Relaxed structures from a DFT study of interstitial H near the interface of pseudomorphic Si0.5Ge0.5 on Si(001)

They can include metastable forms and reference structures, such as a clean host or a free molecule. Learned potentials proposed many of the starting structures, and made any amorphous part.

A periodic cell (Ge60HSi180, charge +1), relaxed in r2SCAN:
241
Lattice="12.174 0 0 0 12.174 0 0 0 33.1968" pbc="T T T"
Ge 7.899 0.597 0.7
Si 11.58 1.821 0.688
Si 3.035 3.024 0.745
Si 6.665 4.266 0.684
Ge 10.338 5.472 0.678
Ge 1.825 6.674 0.727
Si 5.454 7.961 0.696
Ge 9.103 9.165 0.708
Ge 0.617 10.313 0.711
Si 4.256 11.575 0.739
Ge 0.015 0.025 2.12
Si 3.644 1.211 2.124
Ge 7.24 2.453 2.118
Ge 10.988 3.633 2.11
Si 2.406 4.822 2.121
Ge 6.065 6.111 2.063
Ge 9.774 7.32 2.135
Si 1.218 8.502 2.133
Si 4.881 9.763 2.103
Si 8.469 10.963 2.134
Si 1.854 0.617 3.521
Si 5.439 1.794 3.526
Ge 9.121 3.045 3.526
Si 0.622 4.262 3.528
Ge 4.224 5.478 3.507
Ge 7.893 6.731 3.532
Si 11.625 7.883 3.522
Ge 3.048 9.152 3.515
Si 6.671 10.363 3.514
Ge 10.309 11.559 3.511
Si 6.073 0 4.906
Ge 1.218 2.432 4.948
Ge 4.857 3.624 4.949
Si 0.016 6.071 4.893
Si 3.639 7.309 4.906
Si 7.277 8.566 4.901
Ge 10.983 9.706 4.909
Si 2.458 11.008 4.91
Ge 9.718 1.217 4.995
Ge 8.49 4.876 4.968
Si 7.845 0.618 6.328
Ge 10.39 5.479 6.349
Ge 1.84 6.664 6.315
Ge 5.468 7.905 6.292
Ge 9.115 9.092 6.322
Ge 0.637 10.42 6.333
Si 4.259 11.599 6.28
Si 11.571 1.818 6.374
Si 3.034 3.058 6.366
Si 6.683 4.223 6.356
Ge 3.655 1.22 7.747
Si 7.261 2.419 7.72
Si 10.989 3.631 7.729
Si 2.461 4.854 7.749
Ge 1.199 8.528 7.738
Ge 4.846 9.781 7.701
Ge 8.544 10.992 7.725
Si 0.004 0.042 7.784
Ge 6.08 6.057 7.754
Si 9.716 7.284 7.757
Si 5.484 1.866 9.145
Ge 9.13 3.018 9.077
Si 4.247 5.446 9.15
Si 7.922 6.695 9.122
Ge 6.697 10.369 9.146
Si 10.379 11.551 9.137
Si 1.818 0.623 9.157
Ge 0.63 4.242 9.157
Ge 11.526 7.905 9.178
Ge 3.033 9.154 9.178
Si 4.838 3.646 10.537
Ge 8.518 4.874 10.517
Si 2.402 11.003 10.535
Ge 6.106 0.064 10.573
Ge 9.738 1.187 10.551
Si 1.267 2.42 10.572
Si 0.037 6.082 10.561
Ge 3.662 7.268 10.579
Ge 7.314 8.502 10.562
Si 10.915 9.758 10.551
Ge 10.378 5.491 11.941
Ge 0.588 10.368 11.931
Ge 4.218 11.605 11.948
Si 7.936 0.618 12.001
Ge 11.607 1.807 11.965
Si 3.057 3.049 11.956
Ge 6.674 4.224 11.951
Si 1.827 6.641 11.963
Si 5.496 7.886 11.963
Si 9.127 9.184 11.954
Ge 1.223 8.492 13.335
Ge 4.89 9.73 13.336
Si 3.653 1.261 13.354
Si 7.336 2.424 13.372
Ge 10.965 3.657 13.406
Si 2.44 4.852 13.36
Ge 6.068 6.085 13.407
Ge 9.699 7.344 13.358
Si 8.562 10.982 13.354
Si 12.161 12.157 13.385
Ge 1.834 0.617 14.738
Ge 5.49 1.832 14.773
Si 9.107 3.06 14.769
Si 0.646 4.273 14.755
Si 4.224 5.455 14.783
Si 7.919 6.668 14.785
Ge 11.55 7.948 14.794
Ge 3.071 9.081 14.787
Ge 6.74 10.38 14.765
Si 10.361 11.558 14.753
Si 6.093 0.005 16.193
Ge 9.732 1.22 16.156
Ge 1.227 2.467 16.19
Si 4.871 3.677 16.169
Si 8.523 4.864 16.155
Ge 0.02 6.073 16.184
Si 3.668 7.255 16.187
Ge 7.328 8.502 16.189
Si 10.951 9.787 16.182
Ge 2.449 10.955 16.198
Si 6.698 4.274 17.525
Si 10.33 5.455 17.543
Si 7.903 0.601 17.565
Si 11.563 1.833 17.569
Si 3.088 3.056 17.566
Si 1.861 6.701 17.569
Si 5.471 7.894 17.559
Si 9.169 9.146 17.571
Si 0.59 10.354 17.564
Si 4.298 11.57 17.572
Si 12.172 0.008 18.924
Si 3.672 1.222 18.925
Si 7.298 2.449 18.896
Si 10.949 3.654 18.922
Si 2.455 4.875 18.925
Si 6.101 6.085 18.92
Si 9.753 7.293 18.902
Si 1.223 8.525 18.913
Si 4.885 9.732 18.916
Si 8.537 10.963 18.936
Si 1.837 0.61 20.274
Si 5.497 1.831 20.285
Si 9.117 3.047 20.267
Si 0.616 4.267 20.267
Si 4.279 5.476 20.285
Si 7.929 6.704 20.278
Si 11.574 7.893 20.264
Si 3.057 9.127 20.269
Si 6.712 10.341 20.286
Si 10.369 11.573 20.308
Si 6.118 0.004 21.642
Si 9.75 1.249 21.645
Si 1.244 2.451 21.625
Si 4.888 3.656 21.647
Si 8.529 4.875 21.636
Si 0.011 6.084 21.639
Si 3.668 7.306 21.639
Si 10.989 9.717 21.631
Si 2.473 10.959 21.627
Si 7.327 8.528 21.653
Si 7.94 0.614 23.017
Si 11.577 1.916 22.973
Si 3.06 3.045 22.995
Si 6.709 4.269 23.005
Si 10.35 5.498 22.997
Si 1.842 6.683 22.995
Si 5.492 7.916 23.002
Si 9.158 9.149 23.013
Si 0.673 10.282 22.965
Si 4.288 11.568 22.995
H 10.761 11.668 23.277
Si 11.967 12.11 24.213
Si 3.627 1.206 24.349
Si 7.293 2.434 24.361
Si 10.954 3.688 24.371
Si 2.437 4.862 24.36
Si 6.09 6.09 24.365
Si 9.736 7.313 24.363
Si 1.233 8.497 24.371
Si 4.862 9.736 24.36
Si 8.518 10.959 24.392
Si 1.788 0.595 25.688
Si 5.463 1.82 25.723
Si 9.125 3.042 25.725
Si 0.607 4.277 25.73
Si 4.26 5.476 25.72
Si 7.914 6.697 25.727
Si 11.562 7.916 25.725
Si 3.047 9.121 25.725
Si 6.68 10.338 25.722
Si 10.304 11.556 25.805
Si 9.722 1.233 27.117
Si 1.19 2.422 27.057
Si 4.859 3.647 27.079
Si 8.516 4.866 27.086
Si 12.17 6.098 27.095
Si 3.649 7.297 27.086
Si 7.295 8.519 27.088
Si 10.952 9.725 27.116
Si 2.407 10.958 27.058
Si 6.071 12.168 27.078
Si 3.032 3.032 28.429
Si 6.688 4.255 28.446
Si 10.341 5.478 28.449
Si 5.471 7.902 28.444
Si 4.241 11.572 28.431
Si 7.888 0.61 28.456
Si 11.562 1.834 28.456
Si 1.822 6.703 28.452
Si 9.113 9.125 28.459
Si 0.609 10.349 28.452
Si 0.002 0.004 29.807
Si 3.632 1.215 29.8
Si 7.28 2.431 29.817
Si 10.953 3.657 29.815
Si 2.424 4.864 29.795
Si 6.07 6.077 29.806
Si 9.719 7.297 29.812
Si 1.216 8.531 29.813
Si 4.851 9.736 29.785
Si 8.507 10.961 29.812
Si 1.825 0.607 31.181
Si 5.452 1.829 31.177
Si 9.122 3.037 31.165
Si 0.614 4.257 31.169
Si 4.248 5.471 31.171
Si 7.889 6.691 31.17
Si 11.552 7.919 31.155
Si 3.043 9.135 31.17
Si 6.668 10.351 31.155
Si 10.346 11.574 31.158
Si 9.756 1.223 32.527
Si 1.227 2.436 32.542
Si 4.832 3.648 32.548
Si 8.476 4.852 32.516
Si -0.001 6.095 32.496
Si 3.658 7.314 32.525
Si 7.264 8.523 32.517
Si 10.945 9.748 32.507
Si 2.463 10.96 32.539
Si 6.043 12.165 32.522

A periodic cell (Ge60HSi180, net moment 1 μB), relaxed in r2SCAN:
241
Lattice="12.174 0 0 0 12.174 0 0 0 33.1968" pbc="T T T"
Ge 7.906 0.602 0.702
Si 11.586 1.825 0.687
Si 3.039 3.029 0.744
Si 6.671 4.274 0.682
Ge 10.342 5.479 0.679
Ge 1.83 6.679 0.729
Si 5.459 7.969 0.699
Ge 9.114 9.167 0.714
Ge 0.624 10.317 0.713
Si 4.265 11.577 0.739
Ge 0.021 0.027 2.122
Si 3.649 1.213 2.122
Ge 7.247 2.46 2.117
Ge 10.992 3.635 2.109
Si 2.409 4.824 2.123
Ge 6.069 6.114 2.063
Ge 9.782 7.323 2.14
Si 1.225 8.504 2.136
Si 4.89 9.767 2.107
Si 8.477 10.967 2.135
Si 1.859 0.619 3.523
Si 5.442 1.798 3.524
Ge 9.123 3.048 3.528
Si 0.622 4.264 3.528
Ge 4.226 5.481 3.508
Ge 7.895 6.735 3.534
Si 11.632 7.885 3.527
Ge 3.054 9.154 3.518
Si 6.679 10.367 3.518
Ge 10.315 11.562 3.515
Si 6.077 0.003 4.905
Ge 1.22 2.433 4.948
Ge 4.859 3.624 4.948
Si 0.02 6.07 4.895
Si 3.644 7.31 4.908
Si 7.283 8.568 4.902
Ge 10.989 9.707 4.912
Si 2.463 11.009 4.911
Ge 9.721 1.217 4.995
Ge 8.493 4.878 4.968
Si 7.847 0.621 6.33
Ge 1.841 6.665 6.316
Ge 5.471 7.908 6.293
Ge 9.118 9.095 6.326
Ge 0.642 10.422 6.337
Si 4.263 11.601 6.282
Si 11.572 1.82 6.376
Si 3.033 3.059 6.367
Si 6.683 4.224 6.356
Ge 10.39 5.482 6.35
Ge 3.655 1.22 7.745
Si 7.26 2.419 7.718
Si 10.988 3.63 7.726
Si 2.46 4.854 7.748
Ge 1.201 8.527 7.738
Ge 4.85 9.782 7.701
Ge 8.547 10.992 7.723
Si 0.005 0.042 7.784
Ge 6.08 6.056 7.753
Si 9.717 7.283 7.758
Si 5.482 1.867 9.144
Ge 9.127 3.019 9.078
Si 4.244 5.446 9.149
Si 7.919 6.696 9.122
Ge 6.698 10.371 9.148
Si 10.379 11.552 9.139
Si 1.818 0.623 9.159
Ge 0.626 4.242 9.155
Ge 11.525 7.905 9.178
Ge 3.033 9.155 9.177
Ge 9.736 1.185 10.547
Si 4.834 3.643 10.533
Ge 8.514 4.873 10.514
Si 10.915 9.756 10.549
Si 2.402 11.001 10.533
Ge 6.107 0.064 10.571
Si 1.264 2.419 10.568
Si 0.034 6.079 10.558
Ge 3.66 7.266 10.576
Ge 7.313 8.5 10.56
Ge 6.668 4.222 11.949
Ge 10.371 5.492 11.939
Ge 0.585 10.367 11.931
Ge 4.215 11.605 11.946
Si 7.934 0.62 12.002
Ge 11.603 1.807 11.964
Si 3.052 3.049 11.954
Si 1.822 6.639 11.96
Si 5.491 7.885 11.961
Si 9.124 9.184 11.952
Si 3.647 1.259 13.347
Ge 1.218 8.486 13.332
Ge 4.887 9.728 13.331
Si 8.559 10.981 13.349
Si 7.333 2.424 13.369
Ge 10.958 3.655 13.401
Si 2.435 4.849 13.356
Ge 6.059 6.079 13.402
Ge 9.693 7.341 13.355
Si 12.158 12.154 13.38
Ge 1.827 0.616 14.735
Si 10.356 11.557 14.749
Ge 5.482 1.83 14.766
Si 9.101 3.062 14.769
Si 0.636 4.273 14.751
Si 4.216 5.451 14.783
Si 7.909 6.664 14.779
Ge 11.543 7.946 14.794
Ge 3.064 9.078 14.781
Ge 6.734 10.378 14.759
Si 6.085 0.003 16.184
Ge 9.725 1.217 16.151
Ge 1.218 2.466 16.181
Si 4.866 3.669 16.166
Si 8.516 4.864 16.156
Ge 0.011 6.067 16.184
Si 3.656 7.251 16.183
Ge 7.318 8.493 16.18
Si 10.944 9.784 16.178
Ge 2.442 10.949 16.19
Si 6.694 4.264 17.526
Si 7.89 0.599 17.556
Si 11.555 1.83 17.566
Si 3.076 3.055 17.558
Si 10.322 5.454 17.55
Si 1.849 6.697 17.57
Si 5.459 7.888 17.553
Si 9.155 9.138 17.561
Si 0.582 10.352 17.561
Si 4.289 11.567 17.563
Si 12.168 0.005 18.92
Si 3.661 1.221 18.911
Si 7.3 2.438 18.904
Si 10.943 3.647 18.925
Si 2.449 4.869 18.924
Si 6.09 6.075 18.912
Si 9.748 7.297 18.907
Si 1.212 8.523 18.914
Si 4.872 9.726 18.908
Si 8.517 10.953 18.917
Si 1.83 0.613 20.268
Si 5.478 1.832 20.273
Si 9.122 3.031 20.285
Si 0.611 4.262 20.267
Si 4.271 5.474 20.286
Si 7.917 6.689 20.267
Si 11.568 7.9 20.278
Si 3.043 9.133 20.269
Si 6.693 10.336 20.274
Si 10.342 11.567 20.278
Si 6.081 -0.001 21.622
Si 1.222 2.441 21.626
Si 4.878 3.65 21.648
Si 8.523 4.865 21.638
Si 0.003 6.077 21.642
Si 3.652 7.306 21.634
Si 7.3 8.508 21.63
Si 10.953 9.733 21.631
Si 2.439 10.959 21.627
Si 9.737 1.206 21.652
Si 7.9 0.587 22.997
Si 11.584 1.818 22.993
Si 3.045 3.043 22.996
Si 6.705 4.254 23.009
Si 10.351 5.46 23.003
Si 1.83 6.689 22.997
Si 5.477 7.908 22.997
Si 9.129 9.102 22.988
Si 0.619 10.33 22.983
Si 4.261 11.567 22.991
Si 8.475 10.911 24.338
Si 0.059 12.168 24.335
Si 3.663 1.221 24.355
Si 7.317 2.422 24.368
Si 10.96 3.635 24.368
Si 2.437 4.866 24.36
Si 6.087 6.084 24.362
Si 9.739 7.29 24.359
Si 1.216 8.514 24.355
Si 4.859 9.736 24.353
H 9.89 0.773 24.68
Si 10.306 11.685 25.635
Si 1.847 0.616 25.725
Si 5.483 1.832 25.719
Si 9.133 3.045 25.743
Si 0.607 4.272 25.721
Si 4.26 5.478 25.722
Si 7.909 6.701 25.723
Si 11.557 7.928 25.715
Si 3.036 9.132 25.716
Si 6.673 10.336 25.728
Si 6.084 0.004 27.08
Si 9.729 1.248 27.146
Si 1.218 2.446 27.081
Si 4.871 3.653 27.084
Si 8.516 4.879 27.085
Si 12.168 6.101 27.084
Si 3.647 7.307 27.076
Si 7.295 8.521 27.086
Si 10.946 9.763 27.068
Si 2.44 10.961 27.079
Si 3.043 3.051 28.443
Si 6.694 4.262 28.448
Si 10.343 5.488 28.444
Si 1.822 6.708 28.443
Si 5.47 7.908 28.441
Si 9.123 9.15 28.436
Si 0.603 10.369 28.427
Si 4.261 11.569 28.443
Si 7.894 0.61 28.465
Si 11.58 1.84 28.465
Si 0.014 0.009 29.812
Si 3.648 1.222 29.803
Si 7.291 2.438 29.82
Si 10.959 3.667 29.814
Si 2.437 4.881 29.803
Si 6.075 6.085 29.806
Si 9.731 7.317 29.798
Si 1.21 8.541 29.794
Si 4.867 9.737 29.795
Si 8.514 10.963 29.816
Si 1.838 0.61 31.181
Si 5.459 1.835 31.178
Si 9.129 3.044 31.165
Si 0.62 4.266 31.168
Si 4.255 5.485 31.179
Si 7.898 6.705 31.161
Si 11.558 7.928 31.151
Si 3.043 9.141 31.16
Si 6.68 10.349 31.164
Si 10.353 11.579 31.158
Si 9.764 1.227 32.527
Si 1.234 2.441 32.54
Si 4.841 3.654 32.549
Si 8.485 4.864 32.511
Si 0.004 6.102 32.496
Si 3.662 7.325 32.527
Si 7.276 8.526 32.523
Si 10.953 9.753 32.508
Si 2.471 10.962 32.539
Si 6.053 12.169 32.523

A periodic cell (Ge60HSi180, net moment 1 μB), relaxed in r2SCAN:
241
Lattice="12.174 0 0 0 12.174 0 0 0 33.1968" pbc="T T T"
Ge 7.904 0.595 0.704
Si 11.584 1.818 0.689
Si 3.039 3.022 0.743
Si 6.67 4.265 0.686
Ge 10.34 5.472 0.68
Ge 1.829 6.672 0.729
Si 5.46 7.965 0.7
Ge 9.112 9.162 0.713
Ge 0.622 10.311 0.712
Si 4.262 11.571 0.739
Ge 0.021 0.021 2.122
Si 3.649 1.208 2.123
Ge 7.248 2.453 2.12
Ge 10.992 3.63 2.111
Si 2.41 4.818 2.122
Ge 6.071 6.11 2.064
Ge 9.782 7.318 2.14
Si 1.225 8.499 2.135
Si 4.889 9.762 2.107
Si 8.477 10.962 2.137
Si 1.86 0.615 3.523
Si 5.442 1.793 3.526
Ge 9.124 3.043 3.53
Si 0.622 4.26 3.529
Ge 4.226 5.477 3.508
Ge 7.896 6.731 3.534
Si 11.632 7.881 3.526
Ge 3.054 9.15 3.518
Si 6.679 10.363 3.519
Ge 10.315 11.557 3.516
Si 6.079 -0.001 4.907
Ge 1.222 2.429 4.948
Ge 4.861 3.621 4.949
Si 0.021 6.067 4.895
Si 3.645 7.306 4.908
Si 7.284 8.564 4.903
Ge 10.99 9.703 4.913
Si 2.464 11.005 4.912
Ge 9.723 1.213 4.996
Ge 8.494 4.874 4.969
Si 7.849 0.618 6.332
Ge 1.842 6.662 6.316
Ge 5.472 7.905 6.294
Ge 9.12 9.092 6.326
Ge 0.643 10.42 6.337
Si 4.265 11.599 6.282
Si 11.574 1.817 6.377
Si 3.035 3.057 6.367
Si 6.684 4.222 6.357
Ge 10.391 5.479 6.351
Ge 3.657 1.218 7.746
Si 7.263 2.417 7.719
Si 10.991 3.628 7.727
Si 2.463 4.852 7.749
Ge 1.204 8.526 7.738
Ge 4.852 9.78 7.702
Ge 8.55 10.99 7.725
Si 0.008 0.041 7.785
Ge 6.082 6.054 7.754
Si 9.72 7.282 7.759
Si 5.485 1.866 9.145
Ge 9.13 3.018 9.079
Si 4.246 5.446 9.149
Si 7.922 6.695 9.122
Ge 6.7 10.37 9.148
Si 10.382 11.551 9.14
Si 1.821 0.623 9.16
Ge 0.629 4.242 9.156
Ge 11.528 7.905 9.179
Ge 3.036 9.156 9.177
Ge 9.741 1.185 10.549
Si 4.837 3.643 10.534
Ge 8.518 4.873 10.514
Si 2.407 11.002 10.534
Ge 6.11 0.064 10.572
Si 1.267 2.42 10.569
Si 0.038 6.08 10.559
Ge 3.664 7.267 10.576
Ge 7.317 8.5 10.561
Si 10.919 9.756 10.551
Ge 6.672 4.223 11.949
Ge 10.375 5.494 11.939
Ge 0.59 10.368 11.932
Ge 4.219 11.607 11.947
Si 7.938 0.621 12.002
Ge 11.607 1.808 11.966
Si 3.055 3.052 11.954
Si 1.826 6.642 11.961
Si 5.495 7.886 11.961
Si 9.128 9.185 11.953
Si 3.652 1.263 13.348
Ge 1.224 8.488 13.333
Ge 4.891 9.729 13.331
Si 7.337 2.425 13.37
Ge 10.963 3.657 13.402
Si 2.441 4.853 13.357
Ge 6.065 6.081 13.401
Ge 9.698 7.343 13.356
Si 8.564 10.982 13.35
Si 12.164 12.156 13.382
Ge 1.834 0.619 14.738
Si 0.642 4.279 14.75
Si 10.361 11.56 14.75
Ge 5.486 1.837 14.769
Si 9.105 3.064 14.769
Si 4.224 5.455 14.783
Si 7.914 6.667 14.779
Ge 11.548 7.949 14.794
Ge 3.07 9.08 14.784
Ge 6.737 10.381 14.76
Si 6.087 0.006 16.182
Ge 9.73 1.221 16.151
Ge 1.226 2.472 16.18
Si 4.872 3.677 16.17
Si 8.52 4.866 16.154
Ge 0.018 6.072 16.184
Si 3.666 7.253 16.186
Ge 7.323 8.497 16.181
Si 10.95 9.788 16.179
Ge 2.452 10.952 16.194
Si 6.7 4.277 17.532
Si 10.326 5.457 17.546
Si 7.891 0.606 17.551
Si 11.562 1.839 17.561
Si 3.083 3.06 17.561
Si 1.859 6.697 17.57
Si 5.467 7.896 17.56
Si 9.16 9.144 17.56
Si 0.589 10.356 17.561
Si 4.298 11.57 17.571
Si 0.005 0.016 18.913
Si 3.667 1.226 18.916
Si 7.3 2.444 18.9
Si 10.948 3.652 18.923
Si 2.452 4.871 18.93
Si 6.099 6.089 18.925
Si 9.752 7.299 18.901
Si 1.229 8.527 18.909
Si 4.883 9.729 18.922
Si 8.518 10.962 18.911
Si 1.835 0.616 20.272
Si 5.484 1.837 20.277
Si 9.121 3.04 20.275
Si 0.611 4.261 20.275
Si 4.276 5.481 20.29
Si 7.932 6.709 20.284
Si 11.58 7.893 20.256
Si 3.05 9.141 20.279
Si 6.712 10.342 20.291
Si 10.343 11.585 20.258
Si 6.088 0.007 21.632
Si 9.735 1.22 21.643
Si 1.217 2.435 21.636
Si 4.873 3.654 21.65
Si 8.521 4.867 21.634
Si 0.009 6.084 21.642
Si 3.665 7.314 21.639
Si 10.987 9.747 21.573
Si 2.447 10.968 21.638
Si 7.333 8.529 21.66
Si 7.899 0.627 22.996
Si 11.567 1.821 22.999
Si 3.04 3.044 23.001
Si 6.697 4.27 23.006
Si 10.351 5.453 22.993
Si 1.836 6.697 23.001
Si 5.494 7.923 23.008
Si 0.61 10.348 22.975
Si 4.267 11.573 22.997
Si 9.259 9.171 23.097
H 10.524 9.612 24.026
Si 3.644 1.218 24.361
Si 7.299 2.445 24.368
Si 10.957 3.64 24.366
Si 2.429 4.867 24.363
Si 6.076 6.088 24.368
Si 9.731 7.239 24.386
Si 1.197 8.519 24.351
Si 4.855 9.742 24.361
Si 8.474 11.001 24.389
Si 12.156 12.162 24.353
Si 1.812 0.605 25.713
Si 5.47 1.828 25.722
Si 9.128 3.041 25.729
Si 0.605 4.262 25.726
Si 4.251 5.475 25.725
Si 7.894 6.679 25.737
Si 11.554 7.893 25.726
Si 3.024 9.128 25.713
Si 6.664 10.348 25.735
Si 10.325 11.576 25.729
Si 6.074 0.006 27.09
Si 9.738 1.224 27.1
Si 1.213 2.434 27.081
Si 4.866 3.651 27.087
Si 8.517 4.859 27.097
Si 0.003 6.084 27.097
Si 3.64 7.305 27.077
Si 7.298 8.52 27.086
Si 10.939 9.736 27.075
Si 2.425 10.957 27.075
Si 7.903 0.609 28.448
Si 3.039 3.043 28.444
Si 5.468 7.906 28.437
Si 9.121 9.131 28.449
Si 0.598 10.349 28.432
Si 4.246 11.566 28.443
Si 11.567 1.832 28.453
Si 6.69 4.25 28.455
Si 10.345 5.475 28.452
Si 1.826 6.696 28.453
Si 0.005 0 29.804
Si 3.642 1.217 29.807
Si 7.292 2.424 29.819
Si 10.957 3.652 29.816
Si 2.438 4.871 29.81
Si 6.074 6.081 29.804
Si 9.726 7.301 29.807
Si 1.211 8.532 29.801
Si 4.861 9.733 29.793
Si 8.512 10.96 29.809
Si 1.829 0.603 31.178
Si 5.458 1.825 31.178
Si 9.127 3.035 31.168
Si 0.617 4.256 31.169
Si 4.257 5.477 31.181
Si 7.894 6.694 31.166
Si 11.556 7.918 31.154
Si 3.042 9.133 31.163
Si 6.678 10.347 31.159
Si 10.35 11.572 31.157
Si 9.762 1.219 32.529
Si 1.231 2.433 32.542
Si 4.843 3.646 32.549
Si 8.482 4.854 32.514
Si 0.004 6.093 32.498
Si 3.663 7.318 32.529
Si 7.274 8.522 32.521
Si 10.951 9.746 32.507
Si 2.468 10.957 32.538
Si 6.052 12.162 32.525
